Relaxed surfaces of CsPbCl3 (Pnma)

Miller indices refer to the conventional cell with roughly a = 8.0 Å, b = 11.2 Å, c = 7.8 Å. A slab's termination, or an adsorbate's site, needn't be the most stable one. Unless it was free, the lattice is the bulk crystal's, which may come from another functional.

A (100) slab (24 Cl, 8 Cs and 8 Pb atoms), relaxed in r2SCAN+rVV10:
40
Lattice="7.6834 0 0 0 11.23 0 0 0 31.6206" pbc="T T F"
Cl 5.079 5.7 8.6
Cl 5.079 11.145 8.6
Pb 7.502 5.647 9.68
Pb 7.502 11.198 9.68
Cl 7.578 2.807 10.001
Cs 4.042 2.807 10.232
Cl 0.058 8.422 10.245
Cs 3.926 8.422 10.358
Cl 2.196 0.156 11.601
Cl 2.196 5.459 11.601
Cl 6.258 5.661 12.067
Cl 6.258 11.184 12.067
Cs 0.212 2.807 13.533
Pb 3.873 0.005 13.806
Pb 3.873 5.61 13.806
Cl 4.235 2.807 13.934
Cl 3.639 8.422 13.905
Cs 0.029 8.422 13.96
Cl 1.653 0.235 15.427
Cl 1.653 5.379 15.427
Cl 5.495 5.85 16.193
Cl 5.495 10.994 16.193
Cs 3.871 2.807 17.661
Cl 7.481 2.807 17.716
Cl 0.393 8.422 17.686
Pb 0.031 5.62 17.815
Pb 0.031 11.225 17.815
Cs 4.054 8.422 18.088
Cl 2.417 0.046 19.553
Cl 2.417 5.569 19.553
Cl 6.038 5.771 20.02
Cl 6.038 11.074 20.02
Cs 0.085 2.807 21.263
Cl 3.9 2.807 21.376
Cs 0.2 8.422 21.389
Cl 3.736 8.422 21.619
Pb 3.66 0.032 21.94
Pb 3.66 5.583 21.94
Cl 1.238 0.085 23.021
Cl 1.238 5.53 23.021

A (010) slab (12 Cl, 4 Cs and 4 Pb atoms), relaxed in r2SCAN+rVV10 with the first 10 atoms held:
20
Lattice="7.6834 0 0 0 8.0119 0 0 0 25.1879" pbc="T T F"
Cl 1.515 1.611 10.612
Cl 2.327 5.617 10.612
Pb 3.842 0 10.997
Pb 0 4.006 10.997
Cl 5.357 2.395 11.383
Cl 6.169 6.401 11.383
Cs 7.549 0.473 13.805
Cl 0.504 3.947 13.805
Cs 3.976 4.479 13.805
Cl 3.338 7.952 13.805
Cl 4.204 0.072 8.22
Cl 7.321 4.078 8.22
Cs 3.871 3.541 8.467
Cs 7.654 7.547 8.467
Cl 5.506 2.295 15.902
Cl 6.019 6.301 15.902
Pb 3.813 0.085 16.473
Pb 0.029 4.091 16.473
Cl 1.581 1.73 16.597
Cl 2.261 5.736 16.597

A (101) slab (24 Cl, 8 Cs and 8 Pb atoms), relaxed in r2SCAN+rVV10 with the first 20 atoms held:
40
Lattice="11.23 0 0 0 11.1007 0 0 0 25.6872" pbc="T T F"
Cs 8.422 5.334 11.102
Cs 8.422 11.071 11.296
Cl 6 2.874 11.549
Cl 10.845 2.874 11.549
Cl 0.385 7.297 11.505
Cl 5.23 7.297 11.505
Cs 2.807 10.201 11.757
Cs 2.807 4.837 11.952
Cl 6 10.522 13.736
Cl 10.845 10.522 13.736
Cl 2.807 1.889 13.895
Cl 8.422 7.353 13.977
Pb 0 2.195 14.3
Pb 5.615 2.195 14.3
Pb 0 7.745 14.3
Pb 5.615 7.745 14.3
Cl 2.807 8.136 14.622
Cl 8.422 2.5 14.704
Cl 0.385 4.968 14.864
Cl 5.23 4.968 14.864
Cl 5.751 5.137 8.642
Cl 11.094 5.137 8.642
Cl 8.422 2.303 8.796
Pb 0.05 2.365 8.933
Pb 5.565 2.365 8.933
Pb 0.028 7.928 8.894
Pb 5.587 7.928 8.894
Cl 2.807 7.962 8.864
Cl 8.422 8.207 9.391
Cl 0.138 10.684 9.64
Cl 5.477 10.684 9.64
Cl 2.807 2.315 9.683
Cs 8.422 10.543 16.421
Cs 8.422 5.374 16.693
Cs 2.807 10.508 16.885
Cl 5.988 8.112 17.032
Cl 10.857 8.112 17.032
Cl 0.305 1.77 17.06
Cl 5.31 1.77 17.06
Cs 2.807 4.224 17.056

A (111) slab (36 Cl, 12 Cs and 12 Pb atoms), relaxed in r2SCAN+rVV10 with the first 30 atoms held:
60
Lattice="11.1007 0 0 5.3181 12.5246 0 0 0 32.1" pbc="T T F"
Cs 11.084 5.285 12.492
Cl 8.747 11.538 12.51
Cs 5.348 5.199 12.667
Cl 13.601 11.216 13.162
Cl 5.897 1.947 13.781
Cl 13.544 7.258 13.965
Pb 3.124 1.352 14.116
Pb 8.674 1.352 14.116
Cl 9.121 7.969 14.267
Cl 0.35 0.756 14.451
Cl 9.065 4.012 15.07
Cs 6.217 10.029 15.566
Cl 2.818 3.69 15.722
Cs 11.582 9.943 15.74
Cl 5.897 6.29 15.926
Cl 9.121 12.313 16.412
Pb 3.124 6.386 16.602
Pb 8.674 6.386 16.602
Cl 8.226 0.46 16.793
Cl 11.451 6.482 17.279
Cs 5.766 2.829 17.465
Cl 14.53 9.083 17.483
Cs 11.13 2.743 17.639
Cl 8.282 8.761 18.135
Cl 5.897 12.016 18.753
Cl 8.226 4.803 18.938
Pb 8.674 11.421 19.089
Pb 14.224 11.421 19.089
Cl 3.803 5.514 19.24
Cl 11.451 10.825 19.424
Cl 3.041 0.798 8.928
Pb 2.97 3.473 9.201
Cl 11.207 3.812 9.172
Pb 8.451 3.892 9.212
Cl 14.28 10.693 9.454
Cl 5.75 3.291 9.771
Cl 3.074 6.245 10.285
Cs 11.447 12.431 10.546
Cl 8.212 6.036 10.763
Cs 5.68 12.516 10.866
Cl 11.205 8.806 11.136
Cl 8.852 2.323 11.324
Pb 14.04 8.841 11.425
Pb 8.518 8.864 11.748
Cl 2.514 2.98 11.83
Cl 5.758 8.981 12.333
Cl 3.561 1.767 19.976
Cs 12.1 7.592 20.431
Cl 8.575 1.307 20.6
Cs 6.165 7.771 20.61
Cl 11.592 3.837 20.889
Pb 8.835 4.185 21.51
Cl 14.669 9.981 21.458
Pb 3.29 3.834 21.678
Cl 8.28 10.607 21.679
Cl 9.153 6.769 22.019
Cs 0.46 0.313 22.127
Cl 6.048 3.964 22.096
Cs 5.719 0.258 22.339
Cl 3.023 1.992 23.613

A (120) slab (36 Cl, 12 Cs and 12 Pb atoms), relaxed in r2SCAN+rVV10:
60
Lattice="7.6834 0 0 0 19.5672 0 0 0 29.9927" pbc="T T F"
Cl 2.027 1.352 8.667
Cl 5.707 11.211 8.753
Pb 3.751 3.255 9.232
Pb 3.791 12.97 9.215
Cs 3.742 18.086 9.62
Cl 7.183 18.334 9.574
Cl 0.545 8.612 9.7
Cl 1.874 15.183 9.731
Cs 4.008 8.442 9.936
Cl 5.455 5.405 10.487
Cl 5.379 14.54 10.649
Cl 1.931 4.447 10.709
Cl 4.47 1.781 11.331
Pb 7.643 16.368 11.31
Cl 3.189 11.649 11.445
Pb 0.084 6.679 11.495
Cs 0.225 1.482 11.74
Cs 7.385 11.523 11.751
Cl 1.95 17.921 12.604
Cl 6.079 8.453 12.891
Cl 2.266 7.688 13.108
Cl 5.949 17.865 13.166
Cl 0.388 14.421 13.665
Pb 3.932 0.058 13.828
Cs 3.958 4.737 13.765
Cl 7.461 4.836 13.878
Cs 3.855 15.123 13.937
Pb 3.771 9.884 13.977
Cl 1.969 1.868 14.857
Cl 5.269 12.139 14.94
Cl 5.811 1.644 15.136
Cl 1.427 10.941 15.053
Pb 7.613 13.196 16.016
Cs 0.014 7.957 16.056
Cl 3.62 18.243 16.115
Pb 0.091 3.455 16.165
Cs 0.117 18.342 16.228
Cl 4.23 8.659 16.328
Cl 2.107 5.215 16.827
Cl 6.108 15.392 16.884
Cl 2.238 14.627 17.102
Cl 5.792 5.159 17.388
Cs 3.543 11.557 18.242
Cs 4.067 2.031 18.253
Cl 7.031 11.431 18.548
Pb 3.925 16.401 18.497
Cl 0.628 1.731 18.662
Pb 3.801 6.712 18.682
Cl 1.537 8.539 19.344
Cl 5.772 18.633 19.284
Cl 1.613 17.675 19.506
Cs 0.167 14.638 20.057
Cl 5.715 7.897 20.262
Cl 4.387 14.468 20.293
Cl 3.341 4.746 20.419
Cs 7.584 4.994 20.372
Pb 7.593 0.257 20.761
Pb 7.633 10.11 20.778
Cl 1.866 11.869 21.24
Cl 5.868 2.16 21.326

A (010) slab (12 Cl, 4 Cs and 4 Pb atoms), relaxed in r2SCAN+rVV10:
20
Lattice="7.6834 0 0 0 8.0119 0 0 0 27.61" pbc="T T F"
Cl 4.315 0.141 8.322
Cs 0.005 7.948 8.916
Cl 2.166 5.692 10.589
Pb 3.895 7.963 10.937
Pb 0.008 3.97 10.993
Cl 1.748 1.79 11.123
Cl 5.737 1.995 11.52
Cl 6.128 6.28 11.514
Cl 0.358 4.035 13.58
Cs 3.874 4.243 13.564
Cl 3.483 0.029 14.03
Cs 7.651 0.237 14.046
Cl 5.397 2.274 16.096
Cl 5.788 6.001 16.09
Cl 2.093 5.796 16.487
Pb 3.834 7.976 16.617
Pb 7.63 3.957 16.673
Cl 1.676 1.686 17.021
Cs 3.836 3.942 18.694
Cl 7.21 4.147 19.288

A (010) slab (24 Cl, 8 Cs and 8 Pb atoms), relaxed in r2SCAN+rVV10 with the first 20 atoms held:
40
Lattice="7.6834 0 0 0 8.0119 0 0 0 36.4179" pbc="T T F"
Cs 7.549 0.473 13.805
Cl 0.504 3.947 13.805
Cs 3.976 4.479 13.805
Cl 3.338 7.952 13.805
Cl 5.357 2.395 16.227
Cl 6.169 6.401 16.227
Pb 3.842 0 16.612
Pb 0 4.006 16.612
Cl 1.515 1.611 16.998
Cl 2.327 5.617 16.998
Cl 4.345 0.059 19.42
Cs 3.707 3.533 19.42
Cl 7.18 4.065 19.42
Cs 0.135 7.538 19.42
Cl 1.515 1.611 21.842
Cl 2.327 5.617 21.842
Pb 3.842 0 22.227
Pb 0 4.006 22.227
Cl 5.357 2.395 22.613
Cl 6.169 6.401 22.613
Cl 4.189 0.109 8.155
Cl 7.336 4.115 8.155
Cs 3.878 3.603 8.471
Cs 7.647 7.609 8.471
Cl 1.557 1.672 10.625
Cl 2.285 5.678 10.625
Pb 3.842 0.012 10.936
Pb 0 4.018 10.936
Cl 5.393 2.379 11.36
Cl 6.132 6.385 11.36
Cl 3.569 0.087 25.091
Cs 0.026 0.294 25.101
Cl 0.273 4.092 25.091
Cs 3.815 4.3 25.101
Cl 5.687 2.222 27.208
Cl 5.839 6.228 27.208
Cl 1.904 2.132 27.61
Cl 1.938 6.138 27.61
Pb 3.862 0.15 27.768
Pb 7.663 4.156 27.768

A (101) slab (36 Cl, 12 Cs and 12 Pb atoms), relaxed in r2SCAN+rVV10 with the first 23 atoms held:
60
Lattice="11.23 0 0 0 11.1007 0 0 0 31.2327" pbc="T T F"
Cs 2.807 4.837 11.952
Cl 6 10.522 13.736
Cl 10.845 10.522 13.736
Cl 2.807 1.889 13.895
Cl 8.422 7.353 13.977
Pb 0 2.195 14.3
Pb 5.615 2.195 14.3
Pb 0 7.745 14.3
Pb 5.615 7.745 14.3
Cl 2.807 8.136 14.622
Cl 8.422 2.5 14.704
Cl 0.385 4.968 14.864
Cl 5.23 4.968 14.864
Cs 8.422 10.653 16.648
Cs 8.422 5.289 16.842
Cl 0.385 1.515 17.05
Cl 5.23 1.515 17.05
Cl 6 8.193 17.094
Cl 10.845 8.193 17.094
Cs 2.807 4.419 17.303
Cs 2.807 10.155 17.497
Cl 6 4.739 19.281
Cl 10.845 4.739 19.281
Cl 5.791 4.968 8.639
Cl 11.054 4.968 8.639
Cl 8.422 2.067 8.843
Pb 0.048 2.193 8.847
Pb 5.567 2.193 8.847
Pb 0.025 7.748 8.821
Pb 5.59 7.748 8.821
Cl 2.807 7.61 9.132
Cl 8.422 7.932 9.219
Cl 0.134 10.516 9.51
Cl 5.481 10.516 9.51
Cl 2.807 2.246 9.588
Cs 8.422 5.052 11.119
Cs 8.422 10.705 11.312
Cl 5.913 2.633 11.476
Cl 10.932 2.633 11.476
Cl 0.15 7.253 11.472
Cl 5.465 7.253 11.472
Cs 2.807 10.279 11.647
Cl 8.422 1.634 19.484
Cl 2.807 7.179 19.665
Pb 5.638 1.97 19.901
Pb 11.207 1.97 19.901
Pb 5.659 7.505 19.918
Pb 11.186 7.505 19.918
Cl 2.807 2.163 20.055
Cl 8.422 7.886 20.359
Cl 0.3 10.281 20.473
Cl 5.315 10.281 20.473
Cs 8.422 4.804 22.041
Cs 2.807 4.632 22.342
Cs 8.422 10.786 22.288
Cl 5.984 2.383 22.63
Cl 10.861 2.383 22.63
Cs 2.807 9.453 22.579
Cl 0.279 7.003 22.65
Cl 5.336 7.003 22.65

A (111) slab (60 Cl, 20 Cs and 20 Pb atoms), relaxed in r2SCAN+rVV10 with the first 40 atoms held:
100
Lattice="11.1007 0 0 5.3181 12.5246 0 0 0 42.0446" pbc="T T F"
Cl 9.121 12.313 16.412
Pb 3.124 6.386 16.602
Pb 8.674 6.386 16.602
Cl 8.226 0.46 16.793
Cl 11.451 6.482 17.279
Cs 5.766 2.829 17.465
Cl 14.53 9.083 17.483
Cs 11.13 2.743 17.639
Cl 8.282 8.761 18.135
Cl 5.897 12.016 18.753
Cl 8.226 4.803 18.938
Pb 8.674 11.421 19.089
Pb 14.224 11.421 19.089
Cl 3.803 5.514 19.24
Cl 11.451 10.825 19.424
Cl 3.747 1.556 20.043
Cs 12 7.574 20.538
Cl 8.6 1.234 20.695
Cs 6.263 7.488 20.713
Cl 11.68 3.835 20.898
Cl 14.904 9.857 21.384
Pb 3.356 3.931 21.575
Pb 8.906 3.931 21.575
Cl 8.226 10.529 21.765
Cl 6.133 4.027 22.251
Cs 0.448 0.374 22.437
Cl 9.212 6.627 22.455
Cs 5.812 0.288 22.611
Cl 2.964 6.305 23.107
Cl 11.68 9.561 23.726
Cl 2.908 2.348 23.91
Pb 8.906 8.965 24.061
Pb 14.456 8.965 24.061
Cl 9.586 3.058 24.212
Cl 6.133 8.37 24.396
Cl 14.848 11.625 25.015
Cs 6.682 5.118 25.511
Cs 12.046 5.032 25.685
Cl 8.6 11.303 25.667
Cl 6.362 1.379 25.871
Cl 3.148 0.756 8.957
Pb 3.08 3.436 9.205
Cl 11.316 3.662 9.319
Pb 8.568 3.802 9.296
Cl 14.244 10.787 9.459
Cl 5.83 3.316 9.83
Cl 3.094 6.239 10.33
Cs 11.421 12.444 10.73
Cs 0.427 -0.001 10.897
Cl 8.448 5.869 10.937
Cl 8.851 2.148 11.334
Pb 14.144 8.881 11.379
Pb 8.548 8.802 11.594
Cl 11.325 8.918 11.568
Cl 2.715 2.936 11.83
Cl 5.828 8.915 12.197
Cs 11.465 5.342 12.62
Cs 5.419 5.258 12.748
Cl 8.651 11.337 12.673
Cl 13.91 11.209 13.251
Cl 5.924 1.899 13.903
Cl 13.821 7.428 14.055
Cl 8.912 7.922 14.092
Pb 3.169 1.312 14.162
Pb 8.695 1.316 14.176
Cl 0.384 0.851 14.527
Cl 9.104 4.04 15.073
Cs 11.598 9.903 15.507
Cs 6.1 10.016 15.481
Cl 2.82 3.675 15.641
Cl 5.918 6.238 16.041
Cl 9.602 7.432 26.312
Pb 9.15 1.46 26.49
Pb 3.59 1.451 26.568
Cl 13.988 8.095 26.713
Cl 0.794 1.517 27.148
Cl 3.892 4.115 27.524
Cs 11.508 10.42 27.462
Cs 5.829 10.274 27.598
Cl 8.924 3.951 27.964
Cl 6.338 6.927 28.637
Cl 14.056 12.312 28.9
Pb 9.107 6.521 29.043
Pb 3.529 6.495 29.12
Cl 4.16 0.635 29.232
Cl 11.877 5.926 29.34
Cl 9.162 9.415 29.936
Cs 1.293 2.663 30.331
Cs 6.569 2.974 30.296
Cl 14.352 8.884 30.619
Cl 6.202 11.496 30.855
Cl 3.956 5.056 31.443
Pb 14.555 11.801 31.488
Cl 8.716 5.656 31.6
Pb 8.995 11.467 31.674
Cl 9.434 1.886 31.904
Cl 11.751 11.423 31.921
Cs 6.249 7.919 32.044
Cs 11.433 7.881 32.274
Cl 8.752 9.607 33.596

A (110) slab (24 Cl, 8 Cs and 8 Pb atoms), relaxed in r2SCAN+rVV10 with the first 12 atoms held:
40
Lattice="7.6834 0 0 0 13.795 0 0 0 29.5211" pbc="T T F"
Pb 3.842 0.082 13.13
Pb 0 6.98 13.13
Cl 2.327 8.229 14.218
Cs 0.135 11.317 14.375
Cl 1.515 0.704 14.666
Cl 0.504 4.66 14.712
Cl 4.345 11.626 14.809
Cl 5.357 1.787 14.855
Cs 3.976 4.969 15.146
Cl 6.169 8.057 15.303
Pb 0 2.409 16.391
Pb 3.842 9.306 16.391
Cl 0.338 0.228 8.605
Cl 5.184 10.954 8.649
Cs 3.985 0.258 8.743
Cl 5.857 3.204 8.843
Pb 7.571 11.645 9.708
Pb 3.898 4.636 9.882
Cl 1.606 5.928 11.138
Cs 3.857 9.183 11.342
Cl 3.341 2.505 11.419
Cl 2.269 12.268 11.507
Cl 7.304 9.312 11.642
Cl 6.187 13.024 11.63
Cs 7.541 2.531 11.747
Cl 5.332 5.646 11.878
Cl 1.491 10.64 17.643
Cs 3.699 13.755 17.774
Cl 2.346 3.262 17.891
Cl 3.462 6.974 17.879
Cl 6.111 4.018 18.014
Cl 7.183 13.781 18.102
Cs 0.015 7.103 18.179
Cl 5.448 10.358 18.383
Pb 0.057 11.65 19.639
Pb 3.729 4.642 19.813
Cl 2.015 13.082 20.678
Cs 0.143 2.233 20.778
Cl 4.18 2.263 20.916
Cl 1.343 5.332 20.872

A (110) slab (36 Cl, 12 Cs and 12 Pb atoms), relaxed in r2SCAN+rVV10 with the first 28 atoms held:
60
Lattice="7.6834 0 0 0 13.795 0 0 0 36.0433" pbc="T T F"
Cl 2.327 8.229 14.218
Cs 0.135 11.317 14.375
Cl 1.515 0.704 14.666
Cl 0.504 4.66 14.712
Cl 4.345 11.626 14.809
Cl 5.357 1.787 14.855
Cs 3.976 4.969 15.146
Cl 6.169 8.057 15.303
Pb 0 2.409 16.391
Pb 3.842 9.306 16.391
Cl 1.515 10.556 17.479
Cs 3.707 13.643 17.636
Cl 2.327 3.031 17.927
Cl 3.338 6.986 17.973
Cl 7.18 0.158 18.07
Cl 6.169 4.113 18.117
Cs 7.549 7.296 18.407
Cl 5.357 10.383 18.564
Pb 3.842 4.735 19.652
Pb 0 11.633 19.652
Cl 2.327 12.883 20.74
Cs 0.135 2.175 20.897
Cl 1.515 5.358 21.188
Cl 0.504 9.313 21.234
Cl 4.345 2.485 21.331
Cl 5.357 6.44 21.378
Cs 3.976 9.623 21.668
Cl 6.169 12.71 21.825
Cl 0.375 0.258 8.632
Cl 5.185 10.967 8.641
Cs 3.981 0.26 8.767
Cl 5.901 3.191 8.856
Pb 7.575 11.664 9.703
Pb 3.942 4.61 9.884
Cl 1.64 5.976 11.078
Cs 3.889 9.171 11.335
Cl 3.358 2.502 11.443
Cl 2.259 12.236 11.523
Cl 7.334 9.332 11.616
Cl 6.176 13.014 11.633
Cs 7.546 2.519 11.785
Cl 5.355 5.642 11.883
Pb 0.07 6.996 13.072
Pb 3.815 0.046 13.161
Pb 7.657 7.099 22.883
Pb 3.911 0.148 22.972
Cl 1.514 1.502 24.16
Cs 3.704 4.626 24.258
Cl 2.334 7.925 24.411
Cl 3.492 11.608 24.428
Cl 6.101 8.704 24.52
Cl 7.199 4.643 24.601
Cs 0.047 11.768 24.709
Cl 5.481 1.168 24.965
Pb 0.1 2.534 26.159
Pb 3.733 9.276 26.341
Cl 2.059 3.954 27.187
Cs 0.139 6.884 27.276
Cl 4.216 6.886 27.411
Cl 1.343 9.973 27.402
